Relaxed surfaces of YB3F12 (Fm-3c)

Miller indices refer to the conventional cell with roughly a = 12.2 Å. A slab's termination, or an adsorbate's site, needn't be the most stable one. Unless it was free, the lattice is the bulk crystal's, which may come from another functional.

A (100) slab (12 B, 48 F and 4 Y atoms), relaxed in r2SCAN:
64
Lattice="8.6296 0 0 0 8.6296 0 0 0 29.2221" pbc="T T F"
F 3.504 3.504 7.589
F 5.126 5.126 7.589
B 4.315 4.315 8.271
F 5.101 3.528 9.273
F 3.528 5.101 9.273
F 2.693 2.693 10.338
F 5.936 5.936 10.338
F 7.232 1.397 10.459
F 1.397 7.232 10.459
Y 4.315 4.315 11.213
F 5.145 1.918 11.388
F 6.712 3.485 11.388
F 1.918 5.145 11.388
F 3.485 6.712 11.388
B 2.149 2.149 11.496
B 6.52 2.109 11.459
B 2.109 6.52 11.459
B 6.48 6.48 11.496
F 2.302 0.751 11.56
F 0.751 2.302 11.56
F 7.878 6.327 11.56
F 6.327 7.878 11.56
Y 0 0 11.882
F 2.798 2.798 12.543
F 5.832 5.832 12.543
F 7.056 1.573 12.665
F 1.573 7.056 12.665
F 5.104 3.526 13.596
F 3.526 5.104 13.596
F 0.783 0.783 13.914
F 7.847 7.847 13.914
B 4.315 4.315 14.402
B 0 0 14.82
F 3.532 3.532 15.309
F 5.097 5.097 15.309
F 7.841 0.789 15.627
F 0.789 7.841 15.627
F 5.888 2.741 16.557
F 2.741 5.888 16.557
F 1.517 1.517 16.679
F 7.113 7.113 16.679
Y 4.315 4.315 17.34
F 3.563 2.012 17.662
B 2.165 2.165 17.726
F 2.012 3.563 17.662
F 6.617 5.066 17.662
B 6.464 6.464 17.726
F 5.066 6.617 17.662
F 6.233 0.83 17.834
B 6.424 2.205 17.763
F 7.8 2.397 17.834
F 0.83 6.233 17.834
B 2.205 6.424 17.763
F 2.397 7.8 17.834
Y 0 0 18.009
F 5.712 2.918 18.763
F 2.918 5.712 18.763
F 1.621 1.621 18.884
F 7.008 7.008 18.884
F 7.843 0.786 19.949
F 0.786 7.843 19.949
B 0 0 20.952
F 0.811 0.811 21.633
F 7.818 7.818 21.633

A (210) slab (24 B, 96 F and 8 Y atoms), relaxed in r2SCAN with the first 51 atoms held:
128
Lattice="12.2041 0 0 -6.102 13.6446 0 0 0 26.225" pbc="T T F"
F 0 0.009 11.095
F 0 3.002 11.378
Y 0 5.458 11.369
B 3.051 5.458 11.369
Y 6.102 5.458 11.369
B 9.153 5.458 11.369
F 0 7.913 11.359
B 0 12.28 11.369
B 6.102 12.28 11.369
F 0 10.906 11.642
F -2.192 6.447 11.863
F 2.192 6.447 11.863
F 6.102 9.45 12.128
F -4.996 11.896 12.137
F 4.996 11.896 12.137
F 4.996 7.418 12.349
F 7.208 7.418 12.349
F 3.91 4.963 12.358
F 8.294 4.963 12.358
F 0 12.886 12.632
B 0 8.187 12.733
B 6.102 8.187 12.733
F 6.102 3.488 12.834
F -1.106 8.955 13.117
F 1.106 8.955 13.117
F -2.192 11.41 13.108
F 2.192 11.41 13.108
F -1.106 4.478 13.329
F 1.106 4.478 13.329
F 0 6.924 13.338
F -3.91 9.926 13.603
F 3.91 9.926 13.603
F 6.102 5.467 13.824
B 0 4.093 14.097
B 6.102 4.093 14.097
F 6.102 8.46 14.107
B -3.051 10.916 14.097
Y 0 10.916 14.097
B 3.051 10.916 14.097
Y 6.102 10.916 14.097
F 6.102 13.371 14.088
F 0 2.72 14.371
F -3.91 11.905 14.592
F 3.91 11.905 14.592
F 6.102 1.263 14.856
F 4.996 3.709 14.866
F 7.208 3.709 14.866
F -2.192 10.421 15.087
F 2.192 10.421 15.087
F -1.106 12.876 15.078
F 1.106 12.876 15.078
F -2.905 12.56 6.939
F 2.905 12.56 6.939
F 6.102 12.241 7.242
F 1.852 0.751 7.334
F 10.353 0.751 7.334
F 0 7.566 7.453
F 0 12.003 7.759
B -3.279 13.488 7.814
B 3.279 13.488 7.814
F 4.958 7.028 8
F 7.246 7.028 8
F 3.987 0.604 8.254
F 8.217 0.604 8.254
B 6.102 6.736 8.643
B 0 6.956 8.582
Y 6.102 13.58 8.648
F 6.102 2.405 8.679
Y 6.102 0.014 8.778
F -3.871 12.963 9.007
F 3.871 12.963 9.007
F 6.102 5.313 9.06
F -1.11 6.601 9.227
F 1.11 6.601 9.227
F 0 4.098 9.435
F 1.112 2.059 9.568
F 11.092 2.059 9.568
B 0 2.769 9.989
F 6.102 7.322 9.995
B 6.102 2.711 10.057
F 6.102 11.676 10.109
F 4.983 3.444 10.434
F 7.221 3.444 10.434
F 3.87 5.927 10.366
F 8.335 5.927 10.366
F -1.114 12.651 10.589
F 1.114 12.651 10.589
F 6.102 1.454 10.698
F 2.15 4.477 10.887
F 10.054 4.477 10.887
F 0 4.675 15.386
F 0 8.985 15.424
B 0 13.617 15.481
B 6.102 13.616 15.474
F 1.102 0.75 15.901
F 11.102 0.75 15.901
F 5 9.653 16.063
F 7.204 9.653 16.063
F 6.102 12.349 16.06
F 3.99 1.735 16.366
F 8.214 1.735 16.366
F 6.102 7.587 16.541
F 0 10.95 16.452
Y 6.102 2.757 16.625
Y 0 2.714 16.795
F 6.102 5.176 16.834
B 6.102 9.137 16.76
B 0 9.521 16.793
F 6.102 0.303 16.853
F 2.258 3.141 16.854
F 9.947 3.141 16.854
B 3.283 2.34 17.439
B 8.921 2.34 17.439
F -1.139 9.172 17.428
F 1.139 9.172 17.428
B 6.102 6.408 17.628
F 4.308 3.206 17.989
F 7.896 3.206 17.989
F -1.119 5.28 18.072
F 1.119 5.28 18.072
F 6.102 9.338 18.07
F 2.794 1.482 18.329
F 9.41 1.482 18.329
F 4.948 6.519 18.282
F 7.256 6.519 18.282
B 0 5.752 18.597
F 0 2.599 18.733
F 0 6.592 19.581

A (111) slab (24 B, 96 F and 8 Y atoms), relaxed in r2SCAN with the first 56 atoms held:
128
Lattice="8.6296 0 0 0 14.9469 0 0 0 29.3921" pbc="T T F"
F 6.297 0.443 12.427
F 1.55 1.798 12.427
F 5.097 5.232 12.427
F 1.982 7.917 12.427
F 5.865 9.272 12.427
F 0.782 12.705 12.427
F 3.547 1.145 13.418
F 5.865 2.5 13.418
F 3.532 3.829 13.418
F 7.862 8.618 13.418
F 1.55 9.973 13.418
F 7.847 11.303 13.418
B 2.157 1.246 13.561
B 6.472 1.246 13.561
B 4.315 4.982 13.561
B 2.157 8.719 13.561
B 6.472 8.719 13.561
B 0 12.456 13.561
F 7.862 1.347 13.704
F 3.532 6.135 13.704
F 5.865 7.465 13.704
F 3.547 8.82 13.704
F 7.847 13.609 13.704
F 1.55 14.938 13.704
F 5.865 0.693 14.696
F 1.982 2.048 14.696
F 5.097 4.733 14.696
F 1.55 8.166 14.696
F 6.297 9.521 14.696
F 0.782 12.206 14.696
Y 4.315 2.491 15.323
Y 0 9.965 15.323
F 3.532 0.25 15.95
F 6.647 2.934 15.95
F 2.765 4.289 15.95
F 7.847 7.723 15.95
F 2.332 10.408 15.95
F 7.08 11.763 15.95
F 0.768 3.636 16.941
F 7.08 4.991 16.941
F 0.782 6.32 16.941
F 5.082 11.109 16.941
F 2.765 12.464 16.941
F 5.097 13.794 16.941
B 4.315 0 17.084
B 2.157 3.737 17.084
B 6.472 3.737 17.084
B 0 7.473 17.084
B 2.157 11.21 17.084
B 6.472 11.21 17.084
F 5.097 1.153 17.227
F 2.765 2.483 17.227
F 5.082 3.838 17.227
F 0.782 8.627 17.227
F 7.08 9.956 17.227
F 0.768 11.311 17.227
F 4.319 12.455 6.625
F 8.575 3.999 6.677
F 0.644 6.939 7.341
Y 0.056 5.254 8.196
Y 4.278 12.429 8.565
F 6.861 6.75 8.787
F 3.653 10.218 8.829
F 2.649 14.066 8.811
F 7.608 2.465 8.908
F 6.504 12.999 8.865
F 2.332 5.424 8.978
F 5.126 8.734 9.838
F 0.637 13.538 9.848
F 7.022 0.046 9.92
F 0.708 1.233 9.863
B 8.511 2.408 9.908
F 0.694 3.541 9.894
F 4.966 6.046 9.903
F 2.794 7.482 9.944
B 6.363 6.17 9.953
B 4.389 9.885 10.003
B 2.005 13.611 9.998
F 6.994 4.939 10.064
B 2.145 6.236 10.092
B 6.414 13.765 10.067
F 5.225 11.015 10.18
F 2.577 12.335 10.201
F 0.783 6.396 10.282
F 5.016 13.898 10.251
F 6.583 6.983 11.092
F 3.567 9.695 11.102
F 7.018 13.139 11.141
F 2.255 14.456 11.075
F 7.885 2.239 11.192
F 2.758 5.678 11.239
Y 8.616 0.075 11.809
Y 4.307 7.417 11.794
F 0.579 14.227 18.087
F 7.089 3.205 18.233
F 2.31 4.544 18.227
F 2.747 10.659 18.216
F 6.665 12.005 18.219
F 3.502 14.732 18.202
F 7.879 7.197 18.252
Y 8.626 4.973 18.688
Y 4.413 12.372 18.919
B 1.243 14.299 19.208
F 5.722 14.3 19.383
F 5.075 10.32 19.562
F 1.981 13.239 19.591
F 1.297 0.443 19.919
F 4.693 4.247 20.086
F 6.744 5.208 20.089
F 0.605 3.547 20.244
F 7.719 13.708 20.401
F 0.863 5.765 20.543
F 3.366 9.035 20.459
B 6.389 13.913 20.616
B 4.18 10.072 20.735
F 3.433 11.349 20.678
B 5.649 4.762 20.795
F 5.701 12.666 20.85
F 6.634 2.637 21.139
B 1.004 4.491 21.347
F 6.114 14.824 21.591
F 2.271 4.307 21.687
F 4.904 9.989 21.854
F 5.598 5.037 22.053
F 8.282 1.483 22.204
B 7.089 2.011 22.238
F 0.054 4.463 22.291
F 6.373 2.066 23.325

A (211) slab (30 B, 120 F and 10 Y atoms), relaxed in r2SCAN with the first 60 atoms held:
160
Lattice="8.6296 0 0 0 21.1381 0 0 0 27.506" pbc="T T F"
F 0.768 5.142 11.729
F 7.847 8.95 11.737
F 7.862 15.711 11.729
F 0.782 19.519 11.737
B 2.157 5.285 11.83
B 6.472 5.285 11.83
B 2.157 15.854 11.83
B 6.472 15.854 11.83
F 3.532 1.619 11.922
F 5.082 5.427 11.931
F 5.097 12.188 11.922
F 3.547 15.996 11.931
F 2.765 4.15 12.383
F 5.865 14.719 12.383
F 2.332 6.419 12.632
F 6.297 16.988 12.632
F 5.097 2.896 12.826
F 3.532 13.465 12.826
B 4.315 1.762 13.075
F 7.08 5.142 13.084
Y 0 7.046 13.075
F 1.55 8.95 13.067
B 4.315 12.331 13.075
F 1.55 15.711 13.084
Y 0 17.615 13.075
F 7.08 19.519 13.067
F 5.097 0.627 13.325
F 3.532 11.196 13.325
F 6.297 7.673 13.519
F 2.332 18.242 13.519
F 5.865 9.942 13.768
F 2.765 20.511 13.768
F 3.532 1.904 14.229
F 3.547 8.665 14.22
F 5.097 12.473 14.229
F 5.082 19.234 14.22
B 2.157 8.808 14.321
B 6.472 8.808 14.321
B 2.157 19.377 14.321
B 6.472 19.377 14.321
F 0.782 5.142 14.414
F 7.862 8.95 14.422
F 7.847 15.711 14.414
F 0.768 19.519 14.422
F 1.55 7.673 14.874
F 7.08 18.242 14.874
F 1.982 9.942 15.123
F 6.647 20.511 15.123
F 7.847 6.419 15.317
F 0.782 16.988 15.317
Y 4.315 0 15.567
F 5.865 1.904 15.558
B 0 5.285 15.567
F 5.865 8.665 15.575
Y 4.315 10.569 15.567
F 2.765 12.473 15.558
B 0 15.854 15.567
F 2.765 19.234 15.575
F 7.847 4.15 15.816
F 0.782 14.719 15.816
F 0.576 0.283 6.341
F 8.054 10.852 6.341
F 2.853 6.034 7.651
F 1.421 8.807 7.704
F 5.777 16.604 7.651
F 7.208 19.376 7.704
F 1.514 2.866 7.94
F 7.115 13.435 7.94
Y 0.303 10.412 8.049
Y 8.327 20.981 8.049
F 6.174 0.917 8.212
F 2.456 11.486 8.212
B 3.833 6.297 8.451
B 4.797 16.866 8.451
F 3.558 2.22 8.812
F 5.928 3.158 8.753
F 4.214 7.482 8.809
F 5.071 12.789 8.812
F 2.702 13.727 8.753
F 4.416 18.052 8.809
B 2.113 2.226 8.947
F 4.558 5.242 8.923
B 6.516 12.795 8.947
F 4.072 15.811 8.923
F 1.663 0.914 9.119
B 6.42 1.92 9.149
F 6.966 11.483 9.119
B 2.209 12.489 9.149
F 7.791 1.923 9.355
F 7.852 8.745 9.442
F 0.838 12.492 9.355
F 0.777 19.314 9.442
F 2.011 2.946 10.192
F 6.618 13.515 10.192
F 5.723 1.649 10.372
F 0.855 9.92 10.429
F 2.907 12.218 10.372
F 7.774 20.489 10.429
Y 4.297 3.468 10.62
F 2.759 5.443 10.573
B 0.018 8.824 10.589
Y 4.333 14.037 10.62
F 5.87 16.012 10.573
B 8.612 19.393 10.589
F 0.75 7.641 10.828
F 7.88 18.21 10.828
F 6.633 4.153 11.022
F 1.997 14.722 11.022
F 7.072 6.415 11.272
F 1.558 16.984 11.272
F 1.975 0.736 16.035
F 6.654 11.305 16.035
F 1.631 3.008 16.271
F 6.999 13.577 16.271
F 7.872 1.569 16.7
F 0.759 5.426 16.744
F 0.757 12.138 16.7
F 7.871 15.995 16.744
B 6.469 1.732 16.81
B 2.216 1.84 16.836
F 3.571 8.73 16.83
B 2.161 12.301 16.81
B 6.413 12.409 16.836
F 5.059 19.299 16.83
F 3.586 1.984 16.945
F 5.044 12.553 16.945
F 5.87 0.637 17.383
F 2.76 11.206 17.383
F 6.355 2.885 17.631
F 2.274 13.454 17.631
F 5.141 10.032 17.692
F 3.488 20.601 17.692
Y 8.618 3.474 17.868
Y 0.012 14.043 17.868
B 4.399 8.81 18.032
B 4.23 19.379 18.032
F 1.571 1.762 18.098
F 5.25 7.743 18.089
F 7.058 12.331 18.098
F 3.379 18.312 18.089
F 7.262 5.324 18.56
F 1.368 15.893 18.56
F 3.647 8.997 19.127
F 4.983 19.566 19.127
F 1.213 4.402 19.466
B 6.88 6.209 19.546
F 7.417 14.971 19.466
B 1.749 16.778 19.546
F 7.59 7.282 19.677
F 1.039 17.851 19.677
F 8.189 2.966 19.982
F 0.44 13.535 19.982
F 5.823 5.906 20.227
F 2.807 16.475 20.227
B 0.451 3.951 20.673
B 8.179 14.52 20.673
F 8.311 4.985 21.089
F 0.319 15.554 21.089
F 1.241 3.355 21.548
F 7.388 13.924 21.548
